Relaxed structures: amorphous As21Ge20P15Te44

A learned potential made each cell by melting and quenching, and DFT then relaxed it at 0 K.

A cell of the glass, with its volume free (As21Ge20P15Te44), relaxed in r2SCAN+rVV10:
100
Lattice="14.4283 0 0 0 14.4283 0 0 0 14.4283" pbc="T T T"
Te 5.285 0.604 0.078
Te 5.175 10.585 0.237
Ge 7.874 0.667 0.381
Te 8.2 8.987 0.38
Ge 2.734 11.35 0.47
Te 12.049 0.485 0.61
Ge 4.387 6.992 0.557
Te 12.08 7.967 0.695
Te 9.708 11.426 0.697
Te 6.825 6.087 1.35
Te 13.457 4.385 1.474
Ge 1.693 4.605 1.783
Te 13.537 11.208 1.801
Ge 0.86 13.205 2.13
Te 2.951 2.386 2.541
Te 3.355 8.206 2.603
Te 8.42 0.459 2.939
Ge 10.905 1.368 2.873
Ge 8.317 8.9 3.019
Te 2.96 11.889 3.064
As 10.877 3.814 3.614
As 1.794 6.307 3.63
P 6.822 7.154 3.615
Ge 0.679 9.821 3.572
Te 0.294 0.826 3.662
As 13.981 7.405 3.715
Te 7.291 11.288 3.678
Te 10.74 9.04 3.915
Te 5.029 0.086 3.961
As 8.395 3.895 4.017
Te 4.502 4.159 4.233
Ge 9.986 11.696 4.396
Te 12.228 14.263 4.592
P 8.151 6.066 5.03
As 14.292 4.055 5.193
Ge 5.562 2.105 5.473
Te 14.154 11.28 5.617
As 11.965 3.133 5.751
As 7.988 2.476 6.035
P 14.142 7.836 6.022
Te 5.994 10.38 5.982
P 1.254 2.488 6.304
P 6.441 5.391 6.313
Te 2.158 8.117 6.371
Te 2.59 13.797 6.609
P 9.426 11.28 6.772
Ge 13.838 5.707 6.937
As 9.436 8.876 6.901
As 1.881 10.735 7.056
P 2.809 3.824 7.229
Te 11.286 5.263 7.213
As 4.314 2.032 7.634
P 7.749 4.203 7.624
As 5.73 7.292 7.616
Te 6.737 14.108 7.84
As 11.392 11.999 7.905
Te 10.913 0.189 8.063
Ge 7.381 11.424 8.106
As 0.033 2.256 8.301
Te 11.572 8.814 8.474
Ge 4.36 13.282 8.547
Te 0.652 14.146 8.73
Ge 5.895 3.455 8.927
Te 7.844 8.119 8.952
Te 0.59 5.747 9.294
Te 0.548 10.657 9.333
Te 4.529 10.772 9.319
As 1.902 3.499 9.398
Te 4.765 5.757 9.575
As 10.456 10.83 9.912
As 9.213 14.183 10.019
P 8.915 2.109 10.345
Te 3.362 0.116 10.675
P 6.794 2.163 10.946
P 11.442 6.473 10.857
Ge 2.542 11.228 11.119
Te 13.519 7.94 11.206
Te 13.701 0.456 11.433
Te 7.023 12.312 11.726
Te 7.885 5.623 11.775
P 9.986 7.89 11.847
Te 12.186 11.507 11.782
Ge 5.677 0.143 11.917
As 11.984 3.157 11.886
Te 2.685 8.582 12.028
As 10.657 14.151 12.162
P 9.936 2.027 12.31
Te 1.01 2.306 12.655
P 11.607 5.308 12.729
Ge 11.791 9.087 12.788
As 6.77 3.515 12.91
As 5.069 8.484 13.094
Ge 8.761 13.199 13.461
Ge 13.683 6.215 13.728
As 9.702 6.375 13.668
Te 2.819 5.206 13.908
Ge 13.207 2.565 13.968
P 8.724 2.754 13.989
Te 0.825 9.68 14.174
Te 1.837 13.703 14.185

A cell of the glass, with its volume free (As21Ge20P15Te44), relaxed in r2SCAN+rVV10:
100
Lattice="14.3621 0 0 0 14.3621 0 0 0 14.3621" pbc="T T T"
Te 8.926 0.414 0.034
Te 6.236 14.176 0.034
Ge 9.692 7.427 0.109
P 1.782 5.135 0.181
Ge 1.722 7.536 0.344
Te 6.622 11.303 0.312
As 7.838 3.635 0.468
Te 7.491 6.224 1.001
Te 10.775 9.163 1.738
Ge 0.291 2.67 1.829
Te 2.407 1.092 1.889
Ge 0.379 10.588 1.906
Te 2.649 11.862 1.925
P 0.973 4.925 2.247
Ge 4.225 2.95 2.292
As 3.297 5.223 2.625
Te 0.687 8.14 2.717
Te 8.352 2.298 2.765
Te 11.496 5.535 2.787
Te 12.588 11.773 2.925
As 7.786 9.07 3.013
Te 9.071 12.642 3.086
Te 12.621 1.563 3.202
Te 5.143 8.664 3.354
Te 4.913 13.788 3.364
Ge 8.892 5.187 3.662
Ge 12.154 7.949 3.848
As 14.125 13.729 3.817
Ge 5.881 1.987 3.942
P 8.459 7.481 4.622
As 7.796 10.968 4.652
Te 2.46 11.212 5.027
Te 9.497 0.066 5.137
Ge 3.457 5.464 5.068
Ge 12.527 3.966 5.182
As 3.063 14.273 5.23
Te 5.941 4.741 5.556
P 10.179 8.279 5.604
P 3.835 2.133 5.688
Te 13.866 6.344 5.932
As 5.071 8.95 5.943
As 2.936 7.699 6.029
Te 1.853 3.688 6.135
Te 10.007 4.31 6.138
As 9.817 10.598 6.067
As 13.199 13.347 6.098
Ge 6.756 7.141 6.236
As 7.005 1.189 6.333
P 6.25 13.3 6.343
Ge 0.303 11.329 6.498
As 0.466 0.651 7.015
Ge 14.137 8.799 7.129
P 4.259 13.718 7.237
Ge 10.722 6.683 7.412
Te 12.901 2.303 7.562
As 4.779 1.623 7.734
P 3.23 7.328 8.293
Te 8.489 10.591 8.438
Ge 7.402 13.017 8.388
Te 8.712 0.995 8.552
Te 8.051 6.982 8.554
Te 12.014 9.329 8.575
P 0.877 11.968 8.778
Te 7.79 3.976 8.931
P 1.244 7.949 8.936
As 2.943 10.889 9.024
Te 3.128 4.738 9.076
Te 12.268 13.417 9.35
As 0.453 14.259 9.361
Te 14.283 6.093 9.908
Te 11.694 3.963 10.2
As 13.541 11.261 10.251
Te 2.846 2.039 10.445
Te 5.977 13.749 10.436
As 1.764 9.432 10.7
Te 5.765 9.683 10.791
Ge 12.51 7.88 10.862
Ge 4.294 11.833 10.869
As 10.617 6.196 11.068
Te 4.028 5.637 11.606
Ge 3.795 8.206 11.612
Te 7.645 3.896 11.67
Te 10.019 0.305 11.807
Ge 10.092 2.902 11.943
Te 8.984 8.749 12.276
Ge 0.407 12.319 12.401
P 14.022 1.629 12.498
As 1.877 2.144 12.832
As 0.084 8.071 12.885
Te 3.006 12.441 13.103
P 0.073 4.836 13.153
P 11.206 5.91 13.358
Te 9.052 11.272 13.351
Te 13.56 10.348 13.871
P 13.472 3.094 14.051
Te 13.576 14.014 14.054
As 10.95 3.724 14.162
P 13.192 6.428 14.173
Te 4.029 8.574 14.191
Te 5.346 3.007 14.281

A cell of the glass, with its volume free (As21Ge20P15Te44), relaxed in r2SCAN+rVV10:
100
Lattice="14.3671 0 0 0 14.3671 0 0 0 14.3671" pbc="T T T"
Ge 13.291 0.132 0.493
Ge 11.371 4.922 0.598
Te 1.997 11.093 0.634
As 10.97 11.636 0.648
Ge 2.705 13.541 1.125
Te 5.331 13.915 1.071
P 7.106 5.517 1.235
P 5.233 6.652 1.348
P 6.326 3.445 1.35
P 3.273 3.554 1.465
Ge 0.902 3.667 1.556
Ge 8.506 2.533 1.652
Te 8.777 10.87 1.947
Te 13.261 8.992 2.047
P 3.423 5.687 2.115
P 5.319 10.219 2.176
Te 12.813 12.575 2.295
Te 13.667 1.872 2.446
Te 8.777 0.198 2.695
Ge 3.049 10.408 2.875
As 9.786 7.117 2.991
As 11.261 5.053 3.095
As 5.807 12.377 3.148
As 6.353 8.421 3.313
P 9.213 3.958 3.402
P 7.854 5.741 3.378
As 2.364 8.231 3.534
Te 1.979 14.098 3.564
Te 0.707 4.813 3.962
P 4.558 5.449 3.993
As 3.597 12.261 4.419
Te 13.243 7.48 4.454
Te 11.352 0.743 4.648
Te 5.494 1.836 4.57
As 4.424 7.671 4.811
Ge 7.31 14.234 4.989
As 2.939 4.171 5.207
P 9.618 7.868 5.23
Ge 7.781 9.447 5.202
Ge 9.932 2.819 5.5
As 11.558 9.355 5.473
Te 14.307 11.103 5.504
Te 9.185 11.638 5.485
Ge 1.152 8.671 5.755
Te 13.765 1.186 6.078
Te 7.015 4.958 6.576
Te 11.364 4.602 6.752
Ge 9.304 6.221 7.047
Te 8.62 1.275 7.099
Ge 5.242 1.461 7.113
Te 2.201 5.724 7.221
Te 5.653 13.146 7.3
Te 6.858 9.181 7.611
Te 3.201 10.229 7.626
Te 2.717 1.379 7.714
P 11.608 8.49 7.681
As 1.192 11.988 7.669
Ge 8.281 11.39 8.21
As 11.513 13.428 8.204
As 13.853 8.424 8.308
As 6.812 2.961 8.479
As 13.687 0.266 8.556
P 10.596 10.112 8.816
Ge 2.637 3.703 8.866
Ge 14.076 10.725 9.208
As 8.682 6.864 9.398
P 11.955 11.626 9.668
Te 12.926 2.485 9.829
Ge 5.493 12.876 9.96
Te 10.123 0.298 10.068
Te 4.834 4.334 10.148
Te 3.066 9.108 10.2
Te 9.419 4.548 10.408
Te 13.73 6.927 10.45
Ge 2.095 6.6 10.592
Te 6.39 10.568 10.666
Te 6.776 0.705 10.778
Te 10.34 8.532 10.773
Te 1 3.241 10.868
As 4.241 1.467 11.001
Te 3.22 13.222 11.1
Te 0.692 10.632 11.63
Te 6.49 7.128 11.72
Te 8.532 12.017 12.394
Te 11.889 14.253 12.408
Ge 8.227 5.218 12.759
Te 12.554 10.46 12.917
Te 2.343 7.558 13.187
P 4.487 1.758 13.326
P 6.001 3.377 13.488
As 3.675 3.94 13.527
Te 1.34 0.398 13.675
Ge 4.937 7.811 13.689
Te 10.319 7.059 13.88
Ge 13.06 7.92 13.883
As 8.002 9.918 13.956
Te 10.223 2.727 14.075
Te 13.839 4.953 14.07
As 9.939 13.652 14.052
As 5.498 10.257 14.18

A cell of the glass, with its volume free (As21Ge20P15Te44), relaxed in r2SCAN+rVV10:
100
Lattice="14.5367 0 0 0 14.5367 0 0 0 14.5367" pbc="T T T"
Te 1.228 0.926 0.143
Te 3.367 4.799 0.107
Te 6.545 6.769 0.136
Te 7.356 9.392 0.286
Te 5.158 12.818 0.254
Te 12.898 8.327 0.435
Te 3.289 9.266 0.492
Ge 1.828 7.005 0.63
Ge 2.228 12.991 0.561
Te 11.587 13.969 1.257
As 12.265 2.752 1.676
Te 14.172 4.644 1.695
Te 10.076 5.965 1.948
Ge 9.272 8.5 1.892
Te 11.371 9.978 2.274
As 13.663 0.878 2.536
Ge 6.477 6.665 2.762
Ge 5.277 12.842 2.864
Te 0.651 8.279 3.022
Ge 12.988 6.57 3.286
Te 1.479 12.919 3.274
Te 8.993 13.713 3.291
Te 4.865 0.863 3.615
Te 1.042 2.871 3.64
Te 6.945 4.219 3.553
Te 4.141 7.317 3.664
P 8.024 8.12 3.865
As 3.56 11.349 3.859
Te 11.031 2.932 4.033
As 7.205 11.963 4.148
P 9.498 6.559 4.37
Ge 2.302 0.68 4.496
As 12.628 1.022 4.842
P 11.081 7.965 5.128
As 9.783 9.999 5.281
Ge 10.711 14.01 5.292
Te 0.543 9.75 5.506
As 6.456 0.7 5.735
Te 14.172 5.56 5.732
Ge 6.06 4.773 5.952
Ge 4.243 12.206 6.116
P 6.491 12.961 6.128
Te 5.263 7.239 6.171
Te 11.618 11.709 6.307
Te 3.95 3.518 6.727
Te 2.555 14.09 6.876
As 11.957 4.937 7.002
Ge 14.339 7.839 7.047
Te 10.083 1.158 7.204
As 10.63 7.057 7.243
Te 8.07 9.405 7.229
Te 8.026 4.523 7.739
Ge 4.931 1.204 7.824
Te 4.138 10.337 7.918
As 12.84 14.406 8.147
As 12.271 8.582 8.213
As 0.78 2.764 8.33
As 9.122 12.666 8.41
Te 1.642 7.241 8.808
P 6.644 2.854 8.976
P 12.688 5.143 9.229
As 9.355 10.347 9.306
As 0.2 13.036 9.371
P 13.544 1.703 9.51
Ge 0.49 4.975 9.483
P 2.752 2.237 9.554
Ge 11.152 13.431 9.707
Te 6.965 13.64 9.663
Te 6.196 6.746 9.873
Ge 5.515 11.452 9.928
As 12.665 7.269 10.246
Ge 11.638 3.122 10.343
Ge 5.506 4.327 10.432
P 3.164 4.168 10.524
Te 12.917 11.495 10.521
As 8.086 1.882 10.598
Te 7.404 9.954 11.014
As 0.035 0.27 11.092
P 2.328 0.679 11.062
Te 10.319 7.19 11.355
Te 3.991 7.356 11.526
Te 3.549 11.619 11.635
Te 10.577 0.316 11.854
As 8.538 3.971 12.012
Ge 0.319 4.834 11.992
P 6.226 1.62 12.106
P 2.422 3.795 12.605
P 6.256 3.799 12.575
Te 12.792 3.524 12.745
Te 0.561 7.295 12.82
P 2.925 1.661 12.939
Ge 4.824 9.563 12.851
Te 10.43 11.106 13.051
Ge 12.898 12.134 13.145
As 12.693 0.024 13.482
As 10.624 8.522 13.577
P 7.005 1.253 14.147
Te 0.573 11.097 14.137
Te 9.146 2.646 14.179
Te 7.898 13.45 14.201

A cell of the glass, with its volume free (As21Ge20P15Te44), relaxed in r2SCAN+rVV10:
100
Lattice="14.3519 0 0 0 14.3519 0 0 0 14.3519" pbc="T T T"
Ge 4.842 11.28 0.15
Te 1.078 9.965 0.288
Te 1.472 1.418 0.518
As 8.519 6.411 0.46
Te 1.316 5.077 0.675
Te 7.295 12.345 0.712
Te 11.477 13.871 0.86
Te 12.417 6.659 1.343
Ge 9.879 8.322 1.428
As 13.331 12.097 1.391
Ge 3.725 8.028 1.726
Te 12.839 2.936 1.862
P 8.119 10.187 1.946
P 6.032 7.462 1.963
As 10.346 3.685 2.09
Ge 6.924 3.107 2.158
Te 5.214 1.039 2.322
As 4.191 10.382 2.426
As 9.004 1.676 2.534
Te 12.033 10.313 2.858
Te 2.212 6.196 2.993
P 6.288 9.407 3.004
Te 0.865 13.094 2.951
Te 9.559 11.656 3.446
Te 5.791 5.86 3.881
Te 1.79 2.252 4.231
Ge 10.892 4.853 4.336
Te 9.989 7.382 4.347
Te 6.858 12.976 4.294
Te 14.105 0.442 4.863
Ge 8.645 1.707 4.988
Te 0.82 8.989 5.028
Te 13.359 5.354 5.304
Te 3.863 12.765 5.347
Ge 7.6 7.019 5.357
As 6.152 9.012 5.359
Te 6.184 2.37 5.792
P 0.132 11.3 5.875
Ge 7.342 11.083 6.016
Te 10.219 14.204 5.993
Te 9.59 3.791 6.302
Ge 1.917 3.032 6.706
Te 3.152 5.31 6.67
As 9.685 10.709 6.725
Ge 4.934 0.347 6.845
As 1.922 12.264 7.093
Ge 0.047 7.506 7.229
P 12.505 9.04 7.246
As 3.119 10.079 7.25
Te 13.637 3.355 7.444
Te 7.359 5.87 7.72
P 9.506 8.681 7.891
P 13.755 10.708 7.883
P 6.352 11.708 8.139
As 6.051 8.121 8.346
P 12.401 12.408 8.347
Te 2.96 1.283 8.405
Ge 9.068 14.07 8.358
As 6.467 13.959 8.712
P 9.473 11.769 8.789
Te 1.877 8.548 9.005
Ge 13.723 5.585 9.077
P 11.324 8.865 9.114
As 4.545 10.633 9.194
Ge 3.575 5.25 9.266
P 7.995 8.846 9.5
As 10.604 1.122 9.744
P 7.678 11.021 9.75
Ge 13.995 13.422 9.831
Te 5.084 3.256 10.022
As 11.342 11.151 10.074
As 1.32 11.636 10.064
Te 14.211 1.592 10.272
As 4.798 7.176 10.299
Te 8.413 2.411 10.622
Te 11.602 4.63 10.639
Te 3.708 12.772 10.573
Te 1.41 5.014 10.694
Te 6.759 5.52 10.955
P 11.182 6.908 11.72
As 10.688 14.154 11.827
Te 13.522 7.746 11.962
Te 13.918 11.962 12.009
Te 6.582 14.084 12.499
Te 6.062 9.587 12.736
Ge 8.097 11.465 12.659
Ge 8.249 7.809 12.779
As 8.815 1.336 12.959
As 3.15 2.331 13.037
As 12.789 0.546 13.059
As 10.766 3.482 13.154
Te 10.324 9.7 13.328
Te 2.85 8.06 13.609
P 12.934 2.895 13.691
Ge 10.716 5.855 13.821
Te 6.938 3.405 13.872
Ge 4.713 0.74 14.145
Te 4.044 4.505 14.204
Te 2.814 13.216 14.156
Ge 12.968 8.896 14.272

A cell of the glass, with its volume free (As21Ge20P15Te44), relaxed in r2SCAN+rVV10:
100
Lattice="14.3913 0 0 0 14.3913 0 0 0 14.3913" pbc="T T T"
P 10.441 0.392 0.104
Te 7.087 1.067 0.175
Ge 11.187 2.706 0.385
Te 12.646 6.222 0.394
P 12.112 13.394 0.437
Te 6.49 5.383 0.547
Te 1.669 3.832 0.737
P 6.094 11.985 0.675
As 1.82 11.959 0.992
P 7.172 8.551 1.126
P 8.171 12.181 1.37
Te 11.054 9.494 1.476
As 13.522 0.555 1.637
Ge 13.476 4.025 1.638
P 5.584 10.061 1.557
As 8.807 0.134 1.937
As 0.464 10.097 1.981
P 0.888 13.649 2.453
Ge 2.245 6.735 2.603
Te 9.875 3.144 2.723
As 8.898 8.821 2.79
Te 7.207 4.172 2.873
Te 2.419 9.191 3.479
As 8.346 11.152 3.506
Te 0.103 5.619 3.597
As 5.921 10.65 3.802
Te 13.985 11.919 3.787
Te 3.172 2.59 3.934
Te 4.016 5.255 4.071
Te 6.671 14.316 4.063
Te 5.984 8.054 4.36
Te 11.614 6.401 4.614
Te 13.478 2.475 4.803
Te 10.616 13.93 4.976
Ge 2.39 12.489 5.294
Te 11.376 10.44 5.53
As 13.008 8.393 5.574
Ge 8.394 0.507 5.916
Ge 1.422 2.328 5.947
Te 8.768 3.077 6.296
Te 9.372 6.759 6.257
P 13.675 13.641 6.36
As 12.161 1.042 6.621
P 1.338 14.357 6.564
Te 4.822 13.088 6.746
As 6.578 8.145 6.981
Te 4.803 1.58 7.139
Te 1.46 5.85 7.127
Te 7.595 10.565 7.231
Te 1.434 10.842 7.301
Te 5.225 4.868 7.469
As 4.239 8.827 7.523
As 10.122 10.344 7.901
P 12.377 4.379 8.007
As 12.783 8.381 8.022
As 8.064 13.801 8.148
As 13.628 12.134 8.153
Ge 1.901 3.269 8.285
As 10.378 7.922 8.421
Ge 13.708 6.208 8.605
P 1.882 0.127 8.708
Ge 3.545 6.626 8.742
Ge 9.28 2.863 8.849
Ge 3.36 12.555 9.01
Ge 6.385 1.007 9.135
Te 13.739 2.577 9.064
Te 10.252 0.422 9.199
As 10.641 4.799 9.554
Te 4.716 10.069 9.844
P 0.222 13.56 9.814
Ge 6.206 4.837 9.923
Te 7.513 7.086 9.967
As 7.457 2.741 10.519
As 0.642 9.982 10.53
Te 5.049 13.892 10.856
Te 0.277 6.296 11.012
P 1.512 12.129 10.955
As 2.827 8.768 11.141
Te 2.964 1.534 11.536
P 11.501 3.765 11.483
Te 8.019 12.606 11.535
Te 4.327 5.391 11.694
Te 10.971 7.95 11.707
Te 10.56 11.52 12.022
Ge 12.364 5.832 12.276
Ge 8.567 6.988 12.53
Ge 8.898 0.857 12.558
Te 0.547 3.126 12.659
As 13.164 13.668 12.725
Ge 6.166 10.935 12.836
Te 13.918 9.661 12.892
Te 9.482 3.924 12.972
Ge 0.551 12.019 13.2
Te 5.115 3.384 13.442
P 7.832 9.284 13.562
Te 3.544 9.425 13.594
Ge 0.325 0.812 13.887
Te 2.904 0.21 13.991
Ge 9.51 10.768 14.285
Te 2.45 6.67 14.376
